Relaxed structures from a DFT study of interstitial H in amorphous InGaZnO4 (cooled at 3 K/ps)

They can include metastable forms and reference structures, such as a clean host or a free molecule. Learned potentials proposed many of the starting structures, and made any amorphous part.

A periodic cell (Ga24HIn24O96Zn24, charge +1), relaxed in HSE06:
169
Lattice="12.7998 0 0 0 12.7998 0 0 0 12.7998" pbc="T T T"
O 6.981 11.384 0.069
In 1.599 2.563 0.198
O 4.166 6.511 0.247
O 1.639 11.844 0.271
O 6.442 8.735 0.376
O 9.62 10.426 0.607
In 3.427 12.751 0.647
O 11.546 12.311 0.71
O 4.526 3.524 0.838
O 1.907 4.733 0.807
In 9.809 6.492 0.812
O 11.351 7.751 0.935
Ga 3.503 8.134 0.931
O 1.687 8.125 1.042
O 12.56 1.993 1.118
O 9.067 4.555 1.226
O 11.818 4.829 1.189
O 4.517 10.929 1.21
Ga 3.707 5.095 1.309
O 5.236 0.653 1.47
O 12.625 9.865 1.504
Ga 0.299 11.617 1.485
Zn 9.557 12.292 1.6
O 2.464 1.499 1.796
In 10.746 3.14 1.8
O 6.548 6.195 1.763
Ga 6.198 11.812 1.758
O 9.787 1.352 2.098
Ga 5.097 2.351 2.141
Ga 0.576 5.094 2.153
Ga 7.553 4.776 2.261
In 10.575 9.249 2.267
O 8.879 7.893 2.418
Zn 6.788 8.364 2.358
O 6.841 3.043 2.466
O 4.35 8.281 2.571
Ga 0.774 8.616 2.638
O 7.678 12.665 2.558
In 0.804 1.566 3.108
O 3.598 5.285 3.098
O 0.555 6.672 3.061
O 6.393 10.407 3.053
O 10.06 11.106 3.208
O 0.305 12.242 3.239
O 0.926 3.694 3.277
In 4.154 10.189 3.417
In 8.319 1.692 3.538
O 4.394 2.589 3.819
O 11.973 8.777 3.8
O 1.969 9.458 3.814
O 3.139 11.934 3.821
O 10.023 3.157 3.996
O 7.939 5.005 4.05
Zn 2.706 3.758 4.115
In 4.66 6.724 4.095
In 8.095 11.274 4.054
Zn 8.502 6.975 4.21
H 10.785 2.511 4.264
O 6.516 7.707 4.328
Zn 3.765 0.832 4.397
Zn 6.232 3.804 4.421
O 10.449 6.232 4.368
Ga 12.031 7.035 4.355
In 11.184 12.454 4.361
O 11.889 1.606 4.46
O 9.128 0.16 5
O 1.895 1.632 5.044
O 7.153 2.309 5.145
In 1.496 11.372 5.05
In 9.668 4.658 5.438
O 5.382 5.174 5.427
Zn 1.824 8.321 5.44
O 8.229 9.814 5.426
O 4.713 10.046 5.545
O 5.334 0.052 5.591
O 3.42 7.305 5.725
O 0.358 7.026 5.82
Zn 0.079 2.515 5.861
O 2.221 4.288 5.978
In 6.39 8.946 6.007
O 12.253 11.66 5.963
Ga 5.95 1.596 6.346
O 12.117 4.265 6.269
O 8.526 6.429 6.302
Ga 0.835 5.373 6.412
Zn 4.082 4.314 6.574
O 1.378 9.845 6.554
Ga 4.45 11.557 6.573
Zn 6.696 5.87 6.688
O 2.75 12.259 6.73
Zn 8.692 0.556 6.828
O 4.39 2.439 6.855
Zn 12.245 9.784 6.993
In 2.532 1.495 7.108
Ga 9.003 10.026 7.087
O 10.468 9.019 7.28
O 5.73 7.514 7.443
O 9.548 4.035 7.464
Ga 3.895 7.278 7.474
Zn 9.757 7.219 7.57
Zn 12.033 12.732 7.62
O 0.426 1.474 7.653
O 7.187 1.456 7.676
O 8.618 11.64 7.792
O 7.459 9.345 7.899
O 10.194 0.997 8.116
Zn 11.618 4.767 8.138
O 3.87 5.51 8.114
O 6.45 4.828 8.349
O 0.771 5.587 8.3
O 5.009 11.119 8.3
Zn 1.91 9.875 8.495
Ga 9.926 2.681 8.692
Zn 8.278 4.894 8.753
O 11.001 6.426 8.849
O 3.143 8.3 8.789
O 0.119 9.065 8.819
Zn 6.867 11.004 8.947
O 11.448 11.393 8.866
Zn 2.277 4.739 9.033
O 2.345 2.726 9.059
O 8.51 6.81 9.297
Zn 0.026 7.193 9.347
In 6.776 7.981 9.31
O 4.555 0.843 9.359
O 11.455 3.333 9.46
In 6.655 1.874 9.57
Ga 5.075 5.125 9.57
In 9.601 12.24 9.583
In 0.37 2.253 9.697
Ga 4.046 11.892 9.693
O 8.51 3.109 9.848
O 2.304 11.356 9.755
Ga 11.537 9.782 9.86
O 7.447 12.559 10.038
O 5.077 3.35 10.223
Ga 3.648 2.138 10.252
O 5.503 6.777 10.465
Ga 9.958 6.888 10.516
O 3.238 5.37 10.606
O 6.625 9.648 10.631
In 3.351 7.504 10.708
O 9.734 10.313 10.655
O 11.323 8.108 10.809
O 1.188 7.213 11.128
O 0.163 0.874 11.195
Zn 1.061 11.853 11.184
O 0.712 3.718 11.371
O 4.838 11.776 11.409
O 10.219 0.063 11.466
O 12.406 10.434 11.473
O 10.227 5.383 11.588
Ga 6.54 12.666 11.645
O 6.662 1.683 11.708
Zn 1.647 5.426 11.776
O 3.047 1.555 11.857
In 8.807 3.774 11.864
Zn 11.763 4.261 11.958
O 6.995 4.712 11.962
O 8.617 7.429 12.021
O 3.82 8.992 12.081
In 8.223 9.52 12.093
Ga 10.77 11.182 12.128
Zn 5.692 3.306 12.162
Ga 5.318 10.097 12.322
Ga 11.531 1.097 12.423
O 10.528 2.72 12.392
In 6.403 6.666 12.52
In 0.022 8.48 12.456

A periodic cell (Ga24HIn24O96Zn24, charge +1), relaxed in r2SCAN:
169
Lattice="12.7998 0 0 0 12.7998 0 0 0 12.7998" pbc="T T T"
O 6.961 11.418 0.032
In 1.6 2.58 0.216
O 4.145 6.557 0.198
O 1.624 11.847 0.27
O 6.427 8.752 0.365
O 9.596 10.436 0.613
In 3.429 12.754 0.597
O 11.541 12.302 0.712
O 4.488 3.547 0.825
O 1.892 4.769 0.807
In 9.821 6.47 0.832
O 11.352 7.758 0.944
Ga 3.507 8.188 0.909
O 1.687 8.137 1.035
O 12.571 1.994 1.176
O 9.016 4.539 1.225
O 11.787 4.861 1.212
O 4.516 10.939 1.173
Ga 3.703 5.144 1.277
O 5.252 0.683 1.387
O 12.614 9.877 1.515
Ga 0.292 11.63 1.495
Zn 9.514 12.27 1.596
Ga 6.188 11.838 1.738
O 2.516 1.521 1.801
O 6.476 6.178 1.751
In 10.741 3.149 1.876
O 9.836 1.29 2.104
Ga 5.038 2.348 2.129
Ga 0.566 5.111 2.157
Ga 7.499 4.772 2.263
Zn 6.768 8.385 2.337
In 10.553 9.249 2.273
O 8.852 7.878 2.401
O 6.796 3.034 2.468
O 4.361 8.293 2.549
Ga 0.768 8.627 2.635
O 7.653 12.692 2.561
O 6.379 10.416 3.03
In 0.858 1.568 3.13
O 3.589 5.308 3.072
O 0.556 6.687 3.076
O 10.016 11.092 3.212
O 0.93 3.7 3.284
O 0.278 12.272 3.253
In 4.147 10.204 3.406
In 8.355 1.729 3.538
O 4.363 2.595 3.827
O 11.964 8.8 3.818
O 1.973 9.471 3.804
O 3.137 11.966 3.789
O 10.022 3.133 3.955
O 7.886 5.018 4.048
Zn 2.724 3.811 4.086
In 4.681 6.721 4.075
In 8.046 11.298 4.074
Zn 8.484 6.972 4.205
O 10.424 6.236 4.344
O 6.531 7.714 4.291
H 11.099 2.277 4.361
Zn 6.193 3.779 4.418
Ga 12.005 7.048 4.353
In 11.155 12.425 4.361
Zn 3.741 0.845 4.462
O 11.891 1.618 4.569
O 9.126 0.168 5.011
O 1.866 1.54 5.113
In 1.491 11.379 5.053
O 7.157 2.313 5.161
In 9.649 4.608 5.376
O 5.362 5.158 5.436
Zn 1.829 8.305 5.412
O 8.247 9.803 5.421
O 4.716 10 5.534
O 5.343 0.017 5.603
O 3.406 7.273 5.705
O 0.323 7.056 5.826
Zn 0.262 2.528 5.945
O 2.202 4.302 5.93
In 6.412 8.909 6.004
O 12.231 11.635 5.966
Ga 5.948 1.583 6.342
O 12.157 4.232 6.273
O 8.494 6.427 6.297
Ga 0.835 5.402 6.388
O 1.346 9.799 6.535
Zn 4.04 4.281 6.561
Ga 4.464 11.498 6.577
Zn 6.691 5.798 6.706
O 2.745 12.139 6.712
Zn 8.695 0.587 6.826
O 4.378 2.421 6.809
Zn 12.228 9.715 6.936
Ga 8.995 10.046 7.094
In 2.628 1.339 7.309
O 10.449 9.016 7.303
O 9.546 4.048 7.434
O 5.739 7.465 7.433
Ga 3.894 7.252 7.456
Zn 9.736 7.21 7.551
Zn 12.05 12.699 7.628
O 0.475 1.4 7.715
O 7.165 1.438 7.692
O 8.6 11.666 7.789
O 7.435 9.379 7.903
O 10.204 1.014 8.103
Zn 11.632 4.793 8.101
O 3.882 5.482 8.104
O 0.768 5.654 8.275
O 4.992 11.087 8.323
O 6.474 4.722 8.381
Zn 1.865 9.806 8.467
Ga 9.98 2.712 8.657
Zn 8.318 4.946 8.735
O 10.967 6.415 8.845
O 3.137 8.271 8.769
O 0.065 9.047 8.793
Zn 6.849 11.056 8.943
O 11.427 11.416 8.897
Zn 2.25 4.81 9.041
O 3.972 0.765 9.08
O 2.282 2.852 9.075
O 8.486 6.839 9.29
In 6.744 8.013 9.305
Zn 12.792 7.192 9.35
O 11.478 3.382 9.454
In 6.793 2.053 9.567
Ga 5.07 5.091 9.572
In 9.582 12.276 9.589
In 0.356 2.252 9.724
Ga 3.926 11.822 9.672
O 8.596 3.169 9.85
Ga 11.498 9.779 9.842
O 2.225 11.191 9.809
O 7.412 12.636 10.01
Ga 3.562 2.132 10.215
O 5.057 3.257 10.176
O 5.495 6.771 10.442
Ga 9.93 6.887 10.525
O 3.259 5.339 10.622
O 6.579 9.696 10.629
O 9.695 10.324 10.648
In 3.357 7.498 10.715
O 11.301 8.104 10.809
O 1.182 7.208 11.108
O 0.162 0.876 11.245
Zn 1.01 11.833 11.187
O 0.688 3.723 11.404
O 4.804 11.877 11.358
O 10.19 0.085 11.488
O 12.371 10.428 11.467
O 10.211 5.385 11.606
Ga 6.534 12.734 11.631
O 6.725 1.756 11.707
Zn 1.623 5.428 11.763
O 3.064 1.581 11.86
In 8.783 3.759 11.914
O 6.946 4.705 11.883
Zn 11.747 4.277 11.976
O 8.595 7.423 12.02
O 3.805 9.047 12.05
In 8.206 9.526 12.089
Ga 10.749 11.193 12.127
Zn 5.638 3.304 12.156
Ga 5.319 10.137 12.275
O 10.535 2.732 12.435
In 0.016 8.489 12.448
Ga 11.516 1.107 12.473
In 6.407 6.67 12.499

A periodic cell (Ga24HIn24O96Zn24, charge +1), relaxed in HSE06:
169
Lattice="12.7998 0 0 0 12.7998 0 0 0 12.7998" pbc="T T T"
O 6.951 11.418 0.026
In 1.575 2.563 0.211
O 4.151 6.542 0.222
O 1.62 11.862 0.287
O 6.43 8.752 0.354
O 9.59 10.437 0.607
In 3.413 12.768 0.641
O 11.53 12.308 0.711
O 4.527 3.548 0.841
O 1.905 4.747 0.817
In 9.785 6.514 0.821
O 11.338 7.764 0.929
Ga 3.501 8.169 0.915
O 1.682 8.151 1.034
O 12.553 1.997 1.174
O 9.035 4.574 1.219
O 11.8 4.837 1.231
O 4.511 10.954 1.161
Ga 3.71 5.124 1.288
O 5.234 0.68 1.424
O 12.609 9.881 1.515
Ga 0.278 11.635 1.497
Zn 9.518 12.284 1.598
O 6.526 6.197 1.729
Ga 6.187 11.842 1.73
O 2.476 1.518 1.799
In 10.723 3.154 1.875
O 9.802 1.317 2.088
Ga 5.074 2.354 2.143
Ga 0.575 5.092 2.162
Ga 7.519 4.778 2.255
Zn 6.766 8.374 2.333
In 10.558 9.257 2.263
O 8.866 7.892 2.408
O 6.819 3.045 2.477
O 4.347 8.3 2.558
Ga 0.762 8.628 2.632
O 7.652 12.691 2.564
O 6.372 10.426 3.019
In 0.843 1.571 3.134
O 3.61 5.313 3.076
O 0.546 6.68 3.055
O 10.022 11.097 3.21
O 0.938 3.689 3.289
O 0.266 12.28 3.252
In 4.15 10.207 3.402
In 8.358 1.722 3.55
O 4.367 2.586 3.821
O 11.955 8.782 3.795
O 1.96 9.469 3.804
O 3.129 11.95 3.792
O 10.012 3.134 3.957
O 7.892 5.024 4.04
Zn 2.732 3.808 4.085
In 4.666 6.73 4.095
In 8.051 11.294 4.052
Zn 8.487 6.972 4.211
Ga 12.008 7.038 4.339
O 6.516 7.711 4.301
H 11.094 2.266 4.361
Zn 6.214 3.788 4.422
O 10.427 6.237 4.388
In 11.153 12.417 4.37
Zn 3.726 0.841 4.466
O 11.874 1.611 4.565
O 9.124 0.156 5.009
In 1.491 11.368 5.05
O 1.855 1.547 5.111
O 7.15 2.303 5.161
In 9.637 4.604 5.371
O 5.362 5.158 5.434
Zn 1.822 8.308 5.415
O 8.208 9.827 5.416
O 4.725 10.015 5.522
O 5.328 0.029 5.604
O 3.421 7.304 5.717
O 0.336 7.037 5.8
Zn 0.258 2.513 5.948
O 2.227 4.332 5.92
In 6.395 8.915 6.001
O 12.237 11.648 5.96
Ga 5.937 1.586 6.345
O 12.185 4.221 6.288
O 8.494 6.402 6.309
Ga 0.845 5.396 6.388
O 1.336 9.806 6.534
Zn 4.05 4.275 6.569
Ga 4.459 11.506 6.565
Zn 6.676 5.814 6.707
O 2.742 12.146 6.691
Zn 8.683 0.573 6.834
O 4.364 2.41 6.817
Zn 12.216 9.73 6.943
Ga 8.978 10.041 7.077
O 10.433 9.015 7.243
In 2.624 1.326 7.321
O 9.556 4.032 7.42
O 5.738 7.482 7.439
Zn 9.748 7.214 7.539
Ga 3.9 7.252 7.465
Zn 12.052 12.701 7.634
O 0.489 1.394 7.734
O 7.146 1.44 7.699
O 8.608 11.653 7.791
O 7.43 9.368 7.89
O 10.19 1.007 8.111
Zn 11.651 4.789 8.106
O 3.895 5.486 8.108
O 0.78 5.663 8.272
O 4.988 11.106 8.309
O 6.482 4.744 8.387
Zn 1.855 9.794 8.47
Ga 9.982 2.708 8.654
Zn 8.332 4.949 8.704
O 10.969 6.411 8.84
O 3.136 8.264 8.776
O 0.051 9.047 8.791
Zn 6.846 11.042 8.937
O 11.424 11.404 8.892
Zn 2.261 4.813 9.037
O 3.918 0.758 9.091
O 2.276 2.86 9.102
O 8.497 6.842 9.291
In 6.761 8.005 9.303
O 11.487 3.363 9.433
Zn 12.794 7.193 9.354
In 6.81 2.055 9.573
Ga 5.079 5.097 9.573
In 9.588 12.26 9.585
In 0.361 2.259 9.737
Ga 3.916 11.812 9.662
O 8.601 3.172 9.85
O 2.22 11.179 9.812
Ga 11.51 9.786 9.86
O 7.432 12.62 9.999
Ga 3.562 2.134 10.227
O 5.058 3.26 10.166
O 5.506 6.773 10.444
Ga 9.943 6.891 10.514
O 3.266 5.364 10.617
O 6.602 9.678 10.621
In 3.355 7.504 10.711
O 9.706 10.323 10.656
O 11.308 8.105 10.804
O 1.186 7.208 11.124
Zn 1.016 11.833 11.203
O 0.164 0.889 11.25
O 4.816 11.837 11.325
O 0.685 3.731 11.418
O 10.206 0.08 11.471
O 12.371 10.425 11.482
O 10.226 5.405 11.608
Ga 6.523 12.699 11.595
O 6.671 1.716 11.673
Zn 1.65 5.423 11.776
O 3.067 1.591 11.878
In 8.81 3.808 11.896
O 6.961 4.699 11.901
Zn 11.754 4.284 12.032
O 8.593 7.433 12.013
Zn 5.65 3.295 12.148
O 3.817 9.019 12.059
In 8.204 9.528 12.084
Ga 10.746 11.194 12.129
Ga 5.312 10.132 12.283
O 10.521 2.738 12.431
Ga 11.507 1.113 12.467
In 6.401 6.671 12.492
In 0.013 8.481 12.452

A periodic cell (Ga24HIn24O96Zn24, charge +1), relaxed in r2SCAN:
169
Lattice="12.7998 0 0 0 12.7998 0 0 0 12.7998" pbc="T T T"
O 6.992 11.372 0.099
In 1.598 2.538 0.203
O 4.146 6.508 0.235
O 1.642 11.805 0.288
O 6.437 8.717 0.405
O 9.62 10.405 0.631
In 3.444 12.717 0.617
O 11.558 12.278 0.731
O 4.489 3.505 0.842
O 1.884 4.723 0.823
In 9.836 6.432 0.836
Ga 3.5 8.134 0.942
O 11.358 7.727 0.966
O 1.682 8.093 1.066
O 12.565 1.981 1.174
O 9.027 4.511 1.241
O 11.791 4.835 1.208
O 4.52 10.899 1.234
Ga 3.692 5.093 1.307
O 5.247 0.641 1.453
O 12.622 9.845 1.538
Ga 0.306 11.595 1.511
Zn 9.515 12.239 1.61
O 2.502 1.484 1.802
O 6.481 6.159 1.795
Ga 6.192 11.796 1.789
In 10.73 3.129 1.871
O 9.824 1.269 2.1
Ga 5.061 2.327 2.152
Ga 0.559 5.083 2.174
Ga 7.518 4.755 2.284
In 10.561 9.211 2.299
O 8.859 7.852 2.432
Zn 6.784 8.35 2.378
O 6.808 3.017 2.485
O 4.35 8.257 2.582
O 7.659 12.658 2.597
Ga 0.773 8.595 2.667
In 0.837 1.549 3.113
O 3.575 5.269 3.103
O 0.564 6.653 3.107
O 6.386 10.379 3.083
O 10.025 11.061 3.227
O 0.913 3.678 3.315
O 0.287 12.245 3.267
In 4.143 10.168 3.439
In 8.356 1.698 3.551
O 4.364 2.571 3.844
O 11.974 8.768 3.846
O 1.972 9.449 3.838
O 3.134 11.935 3.834
O 10.026 3.104 3.969
Zn 2.708 3.772 4.122
O 7.907 4.995 4.072
In 4.672 6.696 4.095
In 8.064 11.264 4.104
Zn 8.5 6.953 4.235
H 11.046 2.265 4.327
O 6.524 7.691 4.335
Zn 3.773 0.814 4.425
Zn 6.218 3.773 4.441
O 10.445 6.202 4.356
Ga 12.022 7.018 4.392
In 11.165 12.392 4.37
O 11.867 1.596 4.536
O 9.141 0.14 5.028
O 1.85 1.551 5.085
In 1.497 11.376 5.088
O 7.157 2.291 5.165
In 9.675 4.586 5.404
O 5.369 5.145 5.447
Zn 1.83 8.305 5.46
O 8.257 9.772 5.455
O 5.347 0.009 5.612
O 4.699 10.003 5.577
O 3.399 7.251 5.733
Zn 0.162 2.53 5.904
O 0.346 7.028 5.868
O 2.198 4.235 5.994
In 6.402 8.911 6.032
O 12.246 11.634 5.987
O 12.12 4.245 6.276
O 8.519 6.421 6.305
Ga 5.961 1.566 6.362
Ga 0.837 5.367 6.432
Zn 4.068 4.286 6.589
O 1.379 9.82 6.58
Ga 4.462 11.516 6.61
Zn 6.705 5.826 6.698
Zn 8.703 0.543 6.842
O 2.758 12.211 6.778
O 4.395 2.414 6.857
Zn 12.253 9.736 7.005
Ga 9.015 10.005 7.125
In 2.552 1.448 7.168
O 10.48 8.992 7.346
O 9.542 4.021 7.469
Ga 3.884 7.251 7.486
O 5.727 7.47 7.457
Zn 9.749 7.179 7.578
Zn 12.028 12.708 7.641
O 0.424 1.442 7.679
O 7.199 1.423 7.692
O 8.611 11.628 7.812
O 7.459 9.333 7.935
O 10.207 0.978 8.125
Zn 11.601 4.749 8.137
O 3.855 5.477 8.13
O 0.763 5.567 8.321
O 5.011 11.074 8.342
O 6.442 4.773 8.356
Zn 1.911 9.857 8.52
Ga 9.926 2.667 8.697
Zn 8.271 4.871 8.768
O 3.138 8.28 8.803
O 0.125 9.039 8.841
O 10.997 6.404 8.864
O 11.448 11.381 8.893
Zn 6.868 10.993 8.978
O 2.338 2.712 9.07
Zn 2.26 4.72 9.066
O 4.53 0.821 9.332
O 8.497 6.778 9.308
In 6.761 7.962 9.331
Zn 0.021 7.167 9.363
O 11.444 3.33 9.486
In 6.657 1.871 9.583
Ga 5.069 5.093 9.584
In 9.594 12.236 9.609
In 0.353 2.224 9.721
Ga 4.04 11.873 9.723
O 2.295 11.333 9.785
O 8.509 3.088 9.856
Ga 11.522 9.752 9.866
O 7.432 12.552 10.067
O 5.077 3.317 10.241
Ga 3.641 2.116 10.257
O 5.49 6.75 10.479
Ga 9.944 6.858 10.536
O 3.232 5.32 10.637
In 3.351 7.473 10.735
O 6.596 9.644 10.662
O 9.722 10.295 10.669
O 11.311 8.083 10.831
O 1.18 7.189 11.134
Zn 1.045 11.835 11.204
O 0.168 0.862 11.257
O 0.701 3.698 11.384
O 10.205 0.052 11.503
O 12.403 10.415 11.48
O 4.827 11.798 11.453
O 10.213 5.347 11.606
O 6.702 1.7 11.748
Ga 6.554 12.678 11.695
Zn 1.618 5.41 11.791
O 3.046 1.521 11.856
In 8.781 3.714 11.897
O 6.973 4.694 11.948
Zn 11.751 4.238 11.961
O 8.61 7.398 12.039
O 3.804 9.001 12.092
In 8.222 9.496 12.115
Ga 10.773 11.164 12.148
Zn 5.673 3.293 12.188
Ga 5.322 10.082 12.332
O 10.535 2.703 12.433
Ga 11.517 1.079 12.482
In 6.406 6.644 12.538
In 0.021 8.466 12.473

A periodic cell (Ga24HIn24O96Zn24, charge +1), relaxed in HSE06:
169
Lattice="12.7998 0 0 0 12.7998 0 0 0 12.7998" pbc="T T T"
O 6.981 11.37 0.097
In 1.576 2.522 0.197
O 4.15 6.494 0.258
O 1.637 11.823 0.303
O 6.438 8.717 0.395
O 9.614 10.405 0.623
O 11.546 12.284 0.728
In 3.43 12.731 0.653
O 1.896 4.701 0.833
In 9.799 6.474 0.826
O 4.526 3.507 0.856
O 11.344 7.732 0.951
Ga 3.493 8.115 0.951
O 1.677 8.108 1.066
O 12.551 1.982 1.17
O 9.046 4.544 1.234
O 11.806 4.808 1.225
O 4.511 10.912 1.231
Ga 3.699 5.074 1.318
O 5.23 0.638 1.486
O 12.617 9.848 1.537
Ga 0.291 11.6 1.51
Zn 9.519 12.25 1.612
O 2.468 1.482 1.799
O 6.53 6.178 1.772
Ga 6.191 11.8 1.784
In 10.709 3.134 1.87
O 9.798 1.291 2.09
Ga 5.091 2.333 2.163
Ga 0.569 5.062 2.18
Ga 7.536 4.76 2.273
In 10.566 9.218 2.288
O 8.871 7.865 2.438
Zn 6.782 8.337 2.376
O 6.828 3.027 2.492
O 4.336 8.263 2.592
O 7.659 12.657 2.6
Ga 0.767 8.595 2.664
In 0.825 1.55 3.111
O 3.592 5.275 3.107
O 0.554 6.643 3.086
O 6.378 10.389 3.074
O 10.031 11.063 3.225
O 0.921 3.665 3.32
O 0.274 12.255 3.263
In 4.143 10.171 3.438
In 8.36 1.692 3.563
O 4.364 2.562 3.837
O 11.966 8.749 3.822
O 1.958 9.447 3.839
O 3.124 11.919 3.845
O 10.012 3.108 3.967
Zn 2.717 3.769 4.122
O 7.911 5.001 4.062
In 4.653 6.706 4.116
In 8.069 11.261 4.083
Zn 8.503 6.952 4.241
H 11.052 2.248 4.33
O 6.506 7.688 4.345
Zn 3.764 0.808 4.427
Zn 6.241 3.784 4.443
O 10.447 6.205 4.396
Ga 12.027 7.006 4.379
In 11.164 12.386 4.376
O 11.852 1.591 4.535
O 9.141 0.127 5.026
O 1.838 1.554 5.086
In 1.495 11.367 5.09
O 7.147 2.28 5.162
In 9.664 4.582 5.397
O 5.366 5.146 5.443
O 8.219 9.796 5.449
Zn 1.821 8.309 5.464
O 5.331 0.02 5.613
O 4.705 10.018 5.567
O 3.407 7.276 5.748
O 0.358 7.011 5.842
Zn 0.162 2.528 5.9
O 2.214 4.25 5.99
In 6.385 8.918 6.028
O 12.253 11.649 5.978
O 12.14 4.241 6.284
O 8.517 6.4 6.311
Ga 5.95 1.568 6.363
Ga 0.845 5.363 6.434
Zn 4.076 4.282 6.597
O 1.369 9.829 6.582
Ga 4.456 11.524 6.603
Zn 6.691 5.844 6.696
Zn 8.691 0.529 6.85
O 2.757 12.222 6.768
O 4.379 2.403 6.86
Zn 12.241 9.755 7.021
Ga 8.998 9.999 7.108
In 2.54 1.446 7.162
O 10.464 8.991 7.289
O 9.55 4.006 7.455
Ga 3.889 7.251 7.497
O 5.723 7.486 7.462
Zn 9.758 7.182 7.566
Zn 12.024 12.716 7.642
O 0.434 1.442 7.693
O 7.182 1.425 7.694
O 8.616 11.613 7.816
O 7.454 9.32 7.92
O 10.194 0.97 8.133
Zn 11.614 4.745 8.139
O 3.865 5.48 8.133
O 0.775 5.572 8.319
O 5.009 11.088 8.33
O 6.446 4.798 8.359
Zn 1.906 9.852 8.525
Ga 9.926 2.661 8.694
Zn 8.28 4.869 8.741
O 3.138 8.274 8.812
O 0.116 9.041 8.843
O 10.999 6.402 8.858
O 11.447 11.368 8.883
Zn 6.867 10.977 8.975
O 2.339 2.705 9.087
Zn 2.272 4.716 9.063
O 8.507 6.779 9.308
In 6.777 7.953 9.328
O 4.538 0.818 9.362
Zn 0.022 7.168 9.368
O 11.452 3.312 9.463
In 6.66 1.856 9.588
Ga 5.076 5.1 9.586
In 9.6 12.219 9.604
In 0.359 2.232 9.729
Ga 4.041 11.868 9.717
O 2.296 11.336 9.786
O 8.512 3.089 9.855
Ga 11.534 9.759 9.883
O 7.446 12.539 10.06
O 5.077 3.324 10.239
Ga 3.648 2.115 10.271
O 5.499 6.753 10.48
Ga 9.957 6.861 10.524
O 3.236 5.343 10.631
O 6.624 9.625 10.649
In 3.349 7.478 10.733
O 9.734 10.294 10.675
O 11.318 8.083 10.826
O 1.185 7.19 11.152
Zn 1.053 11.839 11.216
O 0.168 0.876 11.258
O 0.699 3.704 11.394
O 4.837 11.758 11.431
O 10.222 0.046 11.484
O 12.405 10.412 11.495
O 10.228 5.366 11.607
O 6.659 1.664 11.724
Ga 6.541 12.647 11.668
Zn 1.643 5.404 11.803
O 3.047 1.528 11.871
In 8.808 3.758 11.874
Zn 11.758 4.244 12.019
O 6.991 4.693 11.966
O 8.607 7.408 12.034
O 3.814 8.975 12.102
In 8.219 9.498 12.109
Ga 10.77 11.165 12.148
Zn 5.692 3.287 12.182
Ga 5.313 10.077 12.35
O 10.521 2.708 12.431
Ga 11.509 1.085 12.475
In 6.401 6.646 12.531
In 0.017 8.459 12.476
